Relaxed structures from a DFT study of HfCl3 (P63/mcm)

They can include metastable forms and reference structures, such as a clean host or a free molecule. Learned potentials proposed many of the starting structures, and made any amorphous part.

A crystal (HfCl3), relaxed in rev-vdW-DF2:
{"group": "C2/m", "cell": {"a": 22.988, "b": 13.115, "c": 6.683, "beta": 106.85}, "sites": [["Cl", "4i", 0.0215, 0, 0.2548], ["Cl", "4i", 0.2245, 0.5, 0.7417], ["Cl", "4i", 0.2325, 0, 0.7431], ["Cl", "8j", 0.1006, 0.1343, 0.7504], ["Cl", "8j", 0.1423, 0.1346, 0.2481], ["Cl", "8j", 0.2287, 0.2503, 0.7499], ["Hf", "4i", 0.0852, 0, 0.9996], ["Hf", "8j", 0.2061, 0.1183, 0.9999]]}

A crystal (HfCl3), relaxed in rev-vdW-DF2:
{"group": "P6_3/mcm", "cell": {"a": 6.359, "c": 5.932}, "sites": [["Cl", "6g", 0, 0.3216, 0.75], ["Hf", "2b", 0, 0, 0]]}

A crystal (HfCl3), relaxed in rev-vdW-DF2:
{"group": "P-1", "cell": {"a": 6.108, "b": 6.125, "c": 6.986, "alpha": 89.88, "beta": 64.61, "gamma": 62.0}, "sites": [["Cl", "2i", 0.0007, 0.5753, 0.2312], ["Cl", "2i", 0.3417, 0.7502, 0.7285], ["Cl", "2i", 0.3446, 0.9258, 0.2331], ["Hf", "2i", 0.1425, 0.1428, 0.9995]]}
